Relaxed structures from a DFT study of interstitial N in HfZrO4 (P-1)

They can include metastable forms and reference structures, such as a clean host or a free molecule. Learned potentials proposed many of the starting structures, and made any amorphous part.

A periodic cell (Hf12NO48Zr12, charge -3), relaxed in r2SCAN:
73
Lattice="-6.0065 5.1987 -5.2178 -6.0416 -5.2094 -5.2139 -3.3502 0.0228 10.493" pbc="T T T"
O -8.617 -0.869 -7.151
Zr -10.273 0.276 -6.764
Hf -7.51 2.695 -6.388
O -8.974 1.461 -5.671
O -10.966 -1.254 -5.332
O -6.433 -3.869 -5.166
O -6.251 1.228 -5.098
O -11.408 1.306 -5.069
O -8.179 -1.651 -4.486
O -8.151 3.498 -4.429
Hf -9.816 -2.803 -4.151
Hf -9.79 2.352 -4.045
Zr -6.796 4.977 -3.778
Zr -12.087 -0.213 -3.68
Zr -6.907 -0.247 -3.689
O -8.59 0.925 -3.246
O -5.375 -1.387 -2.702
O -10.465 -1.345 -2.734
O -5.369 3.743 -2.702
O -5.873 -3.881 -2.461
O -5.849 1.309 -2.465
O -10.961 1.359 -2.462
O -7.682 -0.93 -1.769
O -2.542 -0.885 -1.807
O -7.625 4.309 -1.814
O -12.72 -0.86 -1.717
Zr -4.246 0.214 -1.53
Zr -9.391 0.213 -1.446
Zr -14.434 0.222 -1.298
Hf -6.473 -2.389 -1.059
Hf -6.467 2.812 -1.076
O -3.087 1.782 -0.858
O -8.175 -3.479 -0.751
O -8.182 1.72 -0.738
O -10.039 -1.279 -0.101
O -4.898 -1.282 -0.105
O -10.564 1.349 0.126
O -5.361 1.294 0.127
O -7.22 3.469 0.84
O -12.239 -1.975 0.886
O -7.22 -1.738 0.851
N -13.549 0.279 0.877
Hf -8.957 2.378 1.139
Hf -8.977 -2.792 1.173
Zr -11.612 -0.033 1.426
Zr -6.029 -0.198 1.521
O -7.731 0.891 1.79
O -2.579 0.924 1.784
O -7.794 -4.338 1.852
O -4.435 -1.33 2.515
O -12.485 1.732 2.5
O -9.598 3.845 2.495
O -9.502 -1.39 2.596
O -4.892 1.372 2.729
O -10.118 -3.849 2.756
O -9.98 1.34 2.767
O -6.692 -0.751 3.428
Zr -8.513 0.2 3.729
Zr -3.296 0.241 3.696
Hf -10.704 -2.344 4.123
Hf -5.577 -2.301 4.119
Hf -5.541 2.788 4.173
O -7.384 -3.21 4.256
O -7.302 1.766 4.403
O -3.962 -1.254 5.107
O -9.26 3.816 5.069
O -9.17 -1.259 5.172
O -4.446 1.265 5.341
O -6.326 -1.618 5.947
Hf -7.931 -2.874 6.327
Hf -8.035 2.393 6.31
Zr -5.107 -0.198 6.77
O -6.923 0.836 7.036

A periodic cell (Hf12NO48Zr12, charge -1), relaxed in r2SCAN:
73
Lattice="-6.0065 5.1987 -5.2178 -6.0416 -5.2094 -5.2139 -3.3502 0.0228 10.493" pbc="T T T"
O -8.544 -0.864 -7.028
Zr -10.274 0.208 -6.811
Hf -7.389 -2.407 -6.338
Hf -7.371 2.779 -6.274
O -9.021 1.655 -5.866
O -10.944 -1.28 -5.323
O -6.349 -3.923 -5.153
O -11.423 1.283 -5.088
O -6.26 1.25 -5.087
O -8.145 -1.743 -4.426
O -8.111 3.485 -4.395
Hf -9.85 -2.822 -4.124
Hf -9.823 2.359 -4.107
Zr -12.063 -0.223 -3.689
Zr -6.945 -0.24 -3.686
O -8.645 0.885 -3.349
O -10.481 -1.364 -2.708
O -5.373 -1.38 -2.731
O -5.391 3.735 -2.687
O -5.913 -3.842 -2.482
O -10.978 1.347 -2.474
O -5.85 1.295 -2.465
O -7.675 -0.895 -1.765
O -2.544 -0.943 -1.818
O -7.636 4.327 -1.761
O -12.771 -0.858 -1.724
Zr -14.51 0.225 -1.458
Zr -9.399 0.217 -1.476
Zr -4.257 0.193 -1.516
Hf -6.494 -2.403 -1.068
Hf -6.473 2.793 -1.061
O -8.224 -3.456 -0.782
O -8.207 1.733 -0.765
O -3.076 1.737 -0.827
O -10.058 -1.273 -0.081
O -4.916 -1.29 -0.105
O -10.548 1.298 0.148
O -5.379 1.273 0.128
O -7.245 -1.754 0.838
O -12.288 -1.91 0.876
O -7.214 3.447 0.85
Hf -8.976 -2.818 1.123
Hf -8.947 2.387 1.133
Zr -11.246 -0.202 1.53
Zr -6.045 -0.227 1.524
Zr -0.862 -0.215 1.524
N -13.294 0.374 1.491
O -7.807 -4.35 1.813
O -7.77 0.866 1.797
O -2.629 0.878 1.793
O -12.601 1.479 2.196
O -9.6 -1.37 2.531
O -4.455 -1.352 2.52
O -9.571 3.856 2.539
O -4.943 1.354 2.735
O -10.11 -3.855 2.755
O -10.025 1.364 2.786
O -6.76 -0.85 3.417
Zr -8.501 0.214 3.728
Zr -3.349 0.221 3.712
Hf -5.593 -2.354 4.14
Hf -5.581 2.796 4.163
O -7.355 -3.367 4.365
O -7.316 1.743 4.429
O -9.179 -1.274 5.142
O -4.006 -1.284 5.135
O -9.131 3.923 5.162
O -4.483 1.258 5.347
O -6.393 -1.627 5.955
Hf -8.096 -2.791 6.285
Hf -8.038 2.367 6.363
Zr -5.149 -0.229 6.766
O -6.897 0.848 7.066

A periodic cell (Hf12NO48Zr12, charge +1), relaxed in r2SCAN:
73
Lattice="-6.0065 5.1987 -5.2178 -6.0416 -5.2094 -5.2139 -3.3502 0.0228 10.493" pbc="T T T"
O -8.549 -0.916 -7.018
Zr -10.266 0.214 -6.71
Hf -7.402 -2.458 -6.3
Hf -7.385 2.84 -6.334
O -9.079 1.731 -6.015
O -10.934 -1.286 -5.302
O -6.284 -3.978 -5.109
O -11.389 1.275 -5.065
O -6.209 1.268 -5.115
O -8.137 -1.746 -4.389
O -8.112 3.475 -4.421
Hf -9.83 -2.819 -4.1
Hf -9.828 2.389 -4.106
Hf -4.736 2.428 -4.074
Zr -12.048 -0.238 -3.664
Zr -6.92 -0.24 -3.696
O -8.626 0.894 -3.402
O -5.319 -1.351 -2.737
O -10.429 -1.338 -2.682
O -5.335 3.843 -2.704
O -5.847 -3.841 -2.468
O -10.94 1.329 -2.451
O -5.849 1.362 -2.476
O -12.788 -0.949 -1.758
O -7.611 -0.873 -1.755
O -2.544 -0.867 -1.824
O -7.638 4.322 -1.768
Zr -14.521 0.198 -1.486
Zr -9.322 0.235 -1.485
Zr -4.263 0.221 -1.501
Hf -11.465 -2.325 -1.06
Hf -6.459 -2.396 -1.046
Hf -6.474 2.823 -1.05
O -8.171 -3.455 -0.752
O -3.06 1.706 -0.742
O -8.183 1.754 -0.749
O -4.904 -1.269 -0.091
O -9.995 -1.25 -0.058
O -10.504 1.276 0.149
O -5.392 1.282 0.142
O -12.385 -1.737 0.786
O -7.211 3.458 0.847
O -7.195 -1.73 0.924
Hf -8.917 -2.832 1.151
Hf -8.944 2.409 1.151
Zr -6.018 -0.155 1.525
Zr -0.914 -0.219 1.525
Zr -11.215 -0.232 1.555
O -7.759 -4.345 1.838
O -12.95 0.817 1.825
O -2.624 0.876 1.83
O -7.795 0.869 1.877
O -9.598 -1.361 2.547
O -4.517 -1.362 2.529
O -9.584 3.87 2.528
O -4.913 1.383 2.747
O -10.08 -3.85 2.767
O -10.141 1.378 2.768
O -6.65 -0.662 3.664
Zr -8.671 0.15 3.73
Zr -3.342 0.229 3.746
Hf -5.533 -2.479 4.217
O -7.33 -3.418 4.409
O -7.072 1.554 4.445
N -6.854 0.201 4.9
O -4.019 -1.269 5.128
O -9.116 3.898 5.146
O -9.215 -1.337 5.156
O -4.426 1.33 5.367
O -6.276 -1.894 6.142
Hf -8.068 -2.815 6.361
Zr -5.241 -0.182 6.709
O -6.848 1.032 7.162

A periodic cell (Hf12NO48Zr12, charge +3), relaxed in r2SCAN:
73
Lattice="-6.0065 5.1987 -5.2178 -6.0416 -5.2094 -5.2139 -3.3502 0.0228 10.493" pbc="T T T"
O -8.523 -0.884 -7.126
Zr -10.31 0.136 -6.606
Hf -7.393 -2.439 -6.296
Hf -7.422 2.84 -6.295
O -9.093 1.682 -6.073
O -10.938 -1.291 -5.277
O -6.304 -3.922 -5.091
O -11.413 1.256 -5.068
O -6.299 1.257 -5.08
O -8.156 -1.726 -4.444
O -8.151 3.459 -4.407
Hf -9.842 -2.837 -4.114
Hf -4.878 2.3 -4.08
Hf -9.865 2.399 -4.106
Zr -7.028 -0.216 -3.668
Zr -12.058 -0.222 -3.636
O -8.715 0.884 -3.379
O -10.459 -1.374 -2.673
O -5.407 -1.308 -2.718
O -5.293 3.845 -2.705
O -5.654 -3.853 -2.51
O -5.896 1.356 -2.475
O -10.996 1.348 -2.423
O -12.783 -0.918 -1.751
O -7.704 -0.906 -1.757
O -2.561 -0.861 -1.796
O -7.612 4.333 -1.771
Zr -9.398 0.229 -1.458
Zr -4.275 0.226 -1.494
Zr -14.512 0.216 -1.45
Hf -6.479 -2.393 -1.064
Hf -6.498 2.799 -1.037
O -8.183 -3.497 -0.76
O -8.207 1.748 -0.759
O -3.073 1.745 -0.795
O -4.924 -1.292 -0.105
O -10.127 -1.315 0.006
O -5.385 1.272 0.138
O -10.5 1.277 0.206
N -13.213 -0.175 0.583
O -7.226 -1.754 0.843
O -12.568 -1.27 0.827
O -7.198 3.461 0.848
Hf -8.906 -2.877 1.127
Hf -8.913 2.461 1.132
O -12.921 0.714 1.442
Zr -6.052 -0.227 1.534
Zr -0.942 -0.222 1.531
Zr -10.766 -0.183 1.725
O -7.797 -4.378 1.846
O -2.612 0.901 1.837
O -7.794 0.879 1.871
O -4.46 -1.359 2.521
O -9.437 -1.382 2.609
O -9.599 3.869 2.562
O -4.935 1.353 2.733
O -10.113 -3.839 2.765
O -10.037 1.375 2.826
O -6.679 -0.781 3.538
Zr -3.35 0.199 3.742
Zr -8.366 0.284 3.831
Hf -5.502 2.767 4.079
Hf -5.593 -2.384 4.186
O -7.391 -3.319 4.376
O -7.253 1.829 4.579
O -4.027 -1.262 5.17
O -9.182 -1.232 5.179
O -9.21 3.898 5.186
O -4.505 1.306 5.358
O -6.343 -1.793 6.149
Hf -8.171 -2.612 6.291
Zr -5.157 -0.187 6.799
O -6.878 0.987 7.084

A periodic cell (Hf12NO48Zr12, charge -2, atomic moments summing to 0.8 μB), relaxed in r2SCAN:
73
Lattice="-6.0065 5.1987 -5.2178 -6.0416 -5.2094 -5.2139 -3.3502 0.0228 10.493" pbc="T T T"
O -8.561 -0.862 -7.066
Zr -10.258 0.265 -6.882
Hf -7.36 -2.384 -6.346
Hf -7.446 2.74 -6.343
O -9.009 1.57 -5.771
O -10.95 -1.258 -5.339
O -6.345 -3.908 -5.164
O -6.254 1.244 -5.1
O -11.427 1.306 -5.085
O -8.145 -1.709 -4.445
O -8.121 3.489 -4.418
Hf -9.836 -2.799 -4.148
Hf -9.807 2.354 -4.085
Zr -12.063 -0.207 -3.704
Zr -6.915 -0.243 -3.693
O -8.614 0.902 -3.306
O -5.352 -1.377 -2.726
O -10.475 -1.344 -2.726
O -5.4 3.724 -2.696
O -5.933 -3.837 -2.479
O -5.846 1.299 -2.471
O -10.965 1.356 -2.472
O -7.667 -0.898 -1.771
O -2.533 -0.893 -1.812
O -7.632 4.331 -1.787
O -12.757 -0.846 -1.724
Zr -9.387 0.221 -1.465
Zr -4.249 0.211 -1.524
Zr -14.491 0.231 -1.427
Hf -6.483 -2.391 -1.065
Hf -6.464 2.812 -1.069
O -8.214 -3.447 -0.778
O -8.192 1.737 -0.759
O -3.07 1.767 -0.846
O -10.056 -1.26 -0.095
O -4.904 -1.278 -0.106
O -10.547 1.334 0.138
O -5.367 1.289 0.117
O -7.238 -1.735 0.838
O -7.214 3.469 0.842
O -12.266 -1.923 0.874
Hf -8.981 -2.788 1.13
Hf -8.941 2.387 1.129
N -13.461 0.237 1.307
Zr -6.029 -0.21 1.515
Zr -0.836 -0.216 1.479
Zr -11.382 -0.109 1.522
O -7.805 -4.334 1.821
O -7.738 0.887 1.79
O -2.615 0.894 1.774
O -12.467 1.697 2.376
O -9.585 -1.358 2.538
O -4.442 -1.337 2.515
O -9.585 3.857 2.506
O -4.923 1.372 2.727
O -10.103 -3.844 2.753
O -9.981 1.348 2.774
O -6.737 -0.827 3.4
Zr -8.496 0.207 3.725
Zr -3.322 0.24 3.696
Hf -5.575 -2.326 4.129
Hf -5.564 2.809 4.162
O -7.342 -3.337 4.345
O -7.301 1.752 4.414
O -9.163 -1.268 5.145
O -3.984 -1.26 5.116
O -9.18 3.882 5.104
O -4.47 1.274 5.341
O -6.372 -1.589 5.925
Hf -7.983 -2.845 6.329
Hf -8.039 2.377 6.33
Zr -5.134 -0.205 6.754
O -6.902 0.858 7.052

A periodic cell (Hf12NO48Zr12, atomic moments summing to 0.8 μB), relaxed in r2SCAN:
73
Lattice="-6.0065 5.1987 -5.2178 -6.0416 -5.2094 -5.2139 -3.3502 0.0228 10.493" pbc="T T T"
O -8.587 -0.858 -7.054
Zr -10.312 0.188 -6.65
Hf -7.419 -2.403 -6.337
Hf -7.361 2.785 -6.286
O -9.056 1.667 -5.93
O -10.949 -1.281 -5.3
O -6.369 -3.908 -5.139
O -11.415 1.261 -5.064
O -6.262 1.266 -5.09
O -8.161 -1.723 -4.434
O -8.11 3.472 -4.401
Hf -9.847 -2.837 -4.109
Hf -9.83 2.378 -4.106
Zr -6.963 -0.214 -3.695
Zr -12.081 -0.235 -3.646
O -8.666 0.887 -3.369
O -10.487 -1.37 -2.695
O -5.394 -1.361 -2.736
O -5.326 3.805 -2.696
O -5.814 -3.865 -2.472
O -5.849 1.334 -2.473
O -10.981 1.353 -2.462
O -7.677 -0.893 -1.774
O -2.549 -0.94 -1.816
O -7.621 4.322 -1.774
O -12.779 -0.862 -1.704
Zr -14.527 0.23 -1.453
Zr -9.399 0.217 -1.478
Zr -4.26 0.195 -1.517
Hf -6.499 -2.395 -1.07
Hf -6.48 2.791 -1.061
O -8.201 -3.481 -0.779
O -8.203 1.735 -0.772
O -3.089 1.739 -0.82
O -10.033 -1.285 -0.078
O -4.92 -1.298 -0.109
O -5.38 1.274 0.131
O -10.539 1.275 0.152
O -7.239 -1.761 0.829
O -12.261 -1.919 0.889
O -7.216 3.445 0.852
Hf -8.965 -2.836 1.121
Hf -8.948 2.383 1.131
N -13.234 0.447 1.319
Zr -11.163 -0.248 1.535
Zr -6.05 -0.227 1.524
Zr -0.877 -0.223 1.52
O -7.809 -4.354 1.832
O -7.774 0.862 1.802
O -2.614 0.887 1.81
O -12.59 1.412 2.07
O -9.604 -1.381 2.537
O -4.45 -1.353 2.516
O -9.581 3.847 2.545
O -4.936 1.344 2.744
O -10.119 -3.858 2.762
O -10.029 1.351 2.789
O -6.763 -0.862 3.414
Zr -8.488 0.226 3.737
Zr -3.35 0.21 3.722
Hf -5.601 -2.358 4.148
Hf -5.574 2.791 4.173
O -7.365 -3.376 4.38
O -7.31 1.744 4.437
O -9.198 -1.261 5.14
O -4.016 -1.295 5.138
O -9.136 3.93 5.164
O -4.469 1.251 5.348
O -6.409 -1.631 5.964
Hf -8.143 -2.734 6.275
Hf -8.025 2.379 6.365
Zr -5.158 -0.229 6.768
O -6.904 0.847 7.07

A periodic cell (Hf12NO48Zr12, charge +2, atomic moments summing to 0.8 μB), relaxed in r2SCAN:
73
Lattice="-6.0065 5.1987 -5.2178 -6.0416 -5.2094 -5.2139 -3.3502 0.0228 10.493" pbc="T T T"
O -8.535 -0.9 -7.021
Zr -10.267 0.217 -6.701
Hf -7.397 -2.458 -6.29
Hf -7.409 2.866 -6.312
O -9.089 1.745 -6.013
O -10.931 -1.281 -5.297
O -6.21 1.291 -5.152
O -6.285 -3.954 -5.106
O -11.391 1.282 -5.056
O -8.117 -1.754 -4.392
O -8.123 3.483 -4.409
Hf -9.826 -2.813 -4.106
Hf -9.836 2.394 -4.096
Hf -4.755 2.423 -4.053
Zr -12.045 -0.237 -3.662
Zr -6.924 -0.236 -3.69
O -8.626 0.894 -3.407
O -10.427 -1.353 -2.679
O -5.324 -1.354 -2.731
O -5.336 3.843 -2.691
O -5.847 -3.843 -2.463
O -5.859 1.365 -2.486
O -10.933 1.313 -2.446
O -12.793 -0.964 -1.752
O -7.609 -0.878 -1.761
O -2.531 -0.839 -1.806
O -7.646 4.322 -1.771
Zr -14.517 0.2 -1.474
Zr -9.312 0.224 -1.487
Zr -4.264 0.223 -1.513
Hf -11.465 -2.326 -1.069
Hf -6.45 -2.399 -1.048
Hf -6.474 2.83 -1.049
O -3.069 1.732 -0.771
O -8.161 -3.455 -0.749
O -8.178 1.746 -0.743
O -10.016 -1.252 -0.068
O -4.9 -1.26 -0.088
O -5.387 1.285 0.133
O -10.499 1.265 0.151
O -12.405 -1.779 0.769
O -7.208 3.46 0.845
O -7.203 -1.704 0.924
Hf -8.936 2.426 1.137
Hf -8.9 -2.831 1.154
Zr -11.265 -0.252 1.526
Zr -0.913 -0.207 1.531
Zr -6.012 -0.147 1.498
O -7.755 -4.346 1.847
O -12.973 0.802 1.808
O -2.642 0.874 1.828
O -7.807 0.88 1.915
O -9.612 -1.347 2.533
O -9.573 3.863 2.545
O -4.582 -1.361 2.552
O -10.193 1.389 2.742
O -10.075 -3.845 2.775
O -4.945 1.367 2.757
Zr -8.811 0.197 3.661
O -6.734 -0.676 3.756
Zr -3.333 0.236 3.751
Hf -5.517 -2.527 4.239
O -7.33 -3.404 4.408
O -7.085 1.399 4.482
N -6.477 0.194 4.772
O -9.176 -1.273 5.145
O -4.012 -1.272 5.135
O -9.12 3.909 5.164
O -4.396 1.349 5.382
O -6.267 -1.891 6.164
Hf -8.065 -2.803 6.367
Zr -5.201 -0.189 6.734
O -6.878 0.97 7.111

A periodic cell (Hf12NO48Zr12, charge +3), relaxed in r2SCAN:
73
Lattice="-6.0065 5.1987 -5.2178 -6.0416 -5.2094 -5.2139 -3.3502 0.0228 10.493" pbc="T T T"
O -8.566 -0.821 -7.093
Zr -10.333 0.142 -6.623
Hf -7.477 -2.357 -6.348
Hf -7.364 2.792 -6.324
O -9.078 1.681 -5.998
O -10.939 -1.293 -5.282
O -6.42 -3.969 -5.155
O -11.415 1.255 -5.093
O -6.231 1.287 -5.114
O -8.097 -1.756 -4.415
O -8.09 3.392 -4.409
Hf -5.089 -2.791 -4.256
Hf -9.83 -2.829 -4.09
Hf -9.83 2.378 -4.14
Zr -12.063 -0.244 -3.656
Zr -6.947 -0.158 -3.694
O -8.673 0.86 -3.408
O -10.468 -1.371 -2.685
O -5.361 -1.366 -2.747
O -5.293 3.868 -2.702
O -5.769 -3.894 -2.549
O -10.96 1.34 -2.491
O -5.82 1.367 -2.499
O -7.628 -0.865 -1.77
O -7.646 4.291 -1.78
O -12.76 -0.861 -1.731
O -2.437 -0.739 -1.678
Zr -9.345 0.204 -1.495
Zr -4.244 0.215 -1.5
Zr -14.483 0.193 -1.446
Hf -6.461 -2.385 -1.08
Hf -6.468 2.787 -1.062
O -8.15 -3.492 -0.781
O -8.206 1.752 -0.767
O -3.125 1.819 -0.847
O -9.973 -1.28 -0.073
O -4.88 -1.289 -0.119
O -5.371 1.272 0.147
O -10.534 1.281 0.16
O -7.174 -1.732 0.82
O -7.234 3.484 0.824
O -12.351 -1.647 0.863
Hf -8.854 -2.805 1.107
Hf -8.906 2.389 1.135
Zr -10.984 -0.295 1.538
Zr -0.954 -0.294 1.524
Zr -5.995 -0.208 1.549
O -7.719 0.883 1.842
O -2.64 0.854 1.808
O -7.753 -4.308 1.889
O -12.702 1.347 1.93
N -12.024 2.432 2.16
O -9.545 -1.369 2.532
O -4.432 -1.375 2.519
O -9.55 3.862 2.546
O -10.059 -3.807 2.775
O -9.992 1.311 2.765
O -4.924 1.345 2.777
O -6.738 -0.921 3.536
Zr -3.352 0.217 3.741
Zr -8.412 0.265 3.764
Hf -5.535 -2.46 4.059
Hf -5.535 2.832 4.171
O -7.245 1.774 4.476
O -7.311 -3.437 4.612
O -9.189 -1.251 5.127
O -4.212 -1.268 5.188
O -9.113 3.931 5.171
O -4.424 1.338 5.38
Hf -8.029 2.428 6.356
O -6.343 -1.879 6.532
Zr -5.025 -0.007 6.875
O -6.87 0.831 7.009

A periodic cell (Hf12NO48Zr12, charge +2, atomic moments summing to 0.8 μB), relaxed in r2SCAN:
73
Lattice="-6.0065 5.1987 -5.2178 -6.0416 -5.2094 -5.2139 -3.3502 0.0228 10.493" pbc="T T T"
O -8.546 -0.907 -7.073
Zr -10.263 0.211 -6.757
Hf -7.337 2.826 -6.352
Hf -7.371 -2.403 -6.341
O -9.029 1.717 -6.062
O -11.049 -1.274 -5.326
O -6.275 1.268 -5.156
O -6.272 -3.929 -5.134
O -11.351 1.325 -5.119
O -8.129 -1.718 -4.454
O -8.052 3.471 -4.45
Hf -9.744 2.395 -4.17
Hf -9.808 -2.816 -4.142
Zr -6.928 -0.23 -3.728
Zr -11.972 -0.06 -3.652
O -8.635 0.888 -3.412
O -5.332 -1.353 -2.754
O -10.463 -1.348 -2.751
O -5.306 3.834 -2.756
O -5.826 -3.849 -2.504
O -10.946 1.382 -2.519
O -5.835 1.359 -2.533
O -7.631 -0.859 -1.809
O -2.504 -0.865 -1.833
O -12.694 -0.703 -1.703
O -7.593 4.303 -1.733
Zr -4.214 0.221 -1.551
Zr -14.499 0.241 -1.51
Zr -9.361 0.203 -1.518
Hf -6.425 2.757 -1.164
Hf -6.45 -2.366 -1.108
O -8.157 -3.427 -0.805
O -3.049 1.751 -0.827
O -8.202 1.756 -0.725
O -10.033 -1.273 -0.123
O -4.849 -1.275 -0.132
O -10.604 1.273 0.074
O -5.366 1.278 0.092
O -12.361 -1.771 0.79
O -7.224 -1.636 0.789
Hf -9.231 2.433 1.004
Hf -8.942 -2.773 1.067
O -7.219 3.324 1.097
Zr -11.217 -0.267 1.499
Zr -5.876 -0.273 1.486
Zr -0.861 -0.203 1.489
O -7.784 -4.351 1.734
O -12.903 0.882 1.799
O -2.57 0.89 1.785
O -7.542 1.253 1.826
N -6.878 2.438 2.079
O -4.408 -1.364 2.476
O -9.55 -1.298 2.488
O -9.594 3.876 2.476
O -10.077 -3.801 2.722
O -4.827 1.304 2.721
O -10.009 1.356 2.674
O -6.774 -0.82 3.348
Zr -3.284 0.265 3.712
Zr -8.524 0.202 3.771
Hf -5.66 -2.34 4.094
Hf -5.606 2.816 4.074
O -7.368 -3.365 4.375
O -7.285 1.689 4.454
O -9.149 -1.252 5.129
O -4.035 -1.257 5.087
O -9.1 3.941 5.094
O -4.453 1.311 5.322
O -6.322 -1.707 6.012
Hf -8.045 -2.792 6.327
Hf -8.048 2.409 6.303
Zr -5.162 -0.133 6.737
O -6.882 0.907 7.043

A periodic cell (Hf12NO48Zr12, charge +1), relaxed in r2SCAN:
73
Lattice="-6.0065 5.1987 -5.2178 -6.0416 -5.2094 -5.2139 -3.3502 0.0228 10.493" pbc="T T T"
O -8.543 -0.873 -7.005
Zr -10.262 0.243 -6.716
Hf -7.378 2.831 -6.355
Hf -7.4 -2.422 -6.324
O -9.081 1.772 -6.031
O -10.936 -1.267 -5.316
O -6.295 -3.948 -5.129
O -11.383 1.298 -5.075
O -6.215 1.31 -5.12
O -8.149 -1.736 -4.426
O -8.095 3.491 -4.444
Hf -9.859 -2.798 -4.136
Hf -9.814 2.411 -4.112
Hf -4.799 2.565 -4.104
Zr -12.047 -0.215 -3.671
Zr -6.926 -0.222 -3.726
O -8.617 0.924 -3.413
O -10.438 -1.324 -2.702
O -5.313 -1.32 -2.743
O -5.353 3.913 -2.708
O -5.848 -3.817 -2.494
O -10.937 1.364 -2.455
O -5.781 1.407 -2.493
O -12.798 -0.951 -1.765
O -7.623 -0.859 -1.813
O -2.524 -0.818 -1.85
O -7.648 4.333 -1.795
Zr -14.506 0.238 -1.488
Zr -4.291 0.18 -1.484
Zr -9.334 0.265 -1.494
Hf -6.476 -2.373 -1.082
Hf -11.471 -2.306 -1.052
Hf -6.468 2.845 -1.054
O -3.099 1.745 -0.873
O -8.164 -3.454 -0.78
O -8.143 1.734 -0.741
O -4.895 -1.259 -0.107
O -9.999 -1.236 -0.072
O -5.385 1.285 0.137
O -10.469 1.286 0.16
O -12.377 -1.715 0.841
O -7.231 -1.676 0.787
O -7.219 3.507 0.819
Hf -8.907 -2.792 1.132
Hf -8.916 2.385 1.151
Zr -0.946 -0.167 1.51
Zr -11.174 -0.189 1.577
Zr -6.037 -0.202 1.559
O -2.647 0.905 1.785
O -7.74 -4.286 1.852
O -12.922 0.853 1.852
O -7.721 0.952 1.937
O -4.447 -1.326 2.507
O -9.553 3.857 2.52
O -9.583 -1.345 2.551
O -10.09 -3.845 2.747
O -10.084 1.358 2.785
O -4.924 1.401 2.762
O -6.801 -0.972 3.4
Zr -3.346 0.247 3.724
Zr -8.511 0.133 3.785
Hf -5.578 -2.399 4.182
O -7.295 -3.488 4.474
O -7.066 1.608 4.6
O -4.005 -1.251 5.111
O -9.119 3.937 5.137
O -9.206 -1.325 5.161
N -6.905 0.416 5.407
O -4.401 1.349 5.367
O -6.262 -1.864 6.137
Hf -8.049 -2.809 6.357
Zr -5.103 -0.21 6.695
O -6.944 0.895 6.84

A periodic cell (Hf12NO48Zr12, atomic moments summing to 0.8 μB), relaxed in r2SCAN:
73
Lattice="-6.0065 5.1987 -5.2178 -6.0416 -5.2094 -5.2139 -3.3502 0.0228 10.493" pbc="T T T"
O -8.506 -0.881 -7.001
Zr -10.241 0.21 -6.721
Hf -7.356 -2.406 -6.288
Hf -7.346 2.815 -6.304
O -9.044 1.729 -6.012
O -10.907 -1.293 -5.305
O -6.256 -3.926 -5.094
O -11.355 1.253 -5.097
O -6.25 1.273 -5.085
O -8.093 -1.756 -4.373
O -8.076 3.445 -4.398
Hf -9.825 -2.817 -4.1
Hf -9.807 2.379 -4.114
Zr -12.041 -0.227 -3.676
Zr -6.92 -0.225 -3.662
O -8.658 0.851 -3.408
O -5.325 -1.358 -2.709
O -10.458 -1.348 -2.685
O -5.293 3.855 -2.717
O -5.816 -3.85 -2.48
O -10.963 1.361 -2.474
O -5.822 1.363 -2.478
O -12.777 -0.909 -1.763
O -2.511 -0.878 -1.785
O -7.59 4.369 -1.8
O -7.611 -0.84 -1.714
Zr -14.492 0.217 -1.469
Zr -9.363 0.246 -1.469
Zr -4.237 0.228 -1.489
Hf -6.449 -2.399 -1.051
Hf -6.452 2.844 -1.083
O -8.23 1.858 -0.87
O -8.19 -3.437 -0.788
O -3.038 1.746 -0.787
O -10.018 -1.264 -0.063
O -4.862 -1.278 -0.099
O -10.553 1.318 0.127
O -5.372 1.284 0.138
O -7.244 3.556 0.749
O -7.098 -1.899 0.885
O -12.343 -1.709 0.864
Hf -8.904 -2.813 1.141
Hf -8.992 2.478 1.052
O -8.1 0.419 1.226
Zr -5.999 -0.241 1.549
Zr -0.885 -0.213 1.513
Zr -11.125 -0.206 1.57
O -7.789 -4.36 1.833
O -2.611 0.869 1.787
O -12.856 0.906 1.858
N -7.432 1.35 2.02
O -4.438 -1.352 2.524
O -9.588 3.867 2.527
O -9.558 -1.366 2.572
O -10.076 -3.842 2.795
O -10.011 1.36 2.773
O -4.855 1.369 2.782
O -6.789 -0.851 3.429
Zr -3.316 0.245 3.732
Zr -8.504 0.23 3.828
Hf -5.603 -2.371 4.15
Hf -5.542 2.822 4.193
O -7.312 -3.442 4.448
O -7.242 1.703 4.539
O -4.035 -1.236 5.13
O -9.136 -1.25 5.184
O -9.114 3.933 5.151
O -4.449 1.306 5.394
O -6.343 -1.695 6.051
Hf -8.036 -2.8 6.372
Hf -8.02 2.413 6.376
Zr -5.148 -0.176 6.786
O -6.857 0.917 7.105
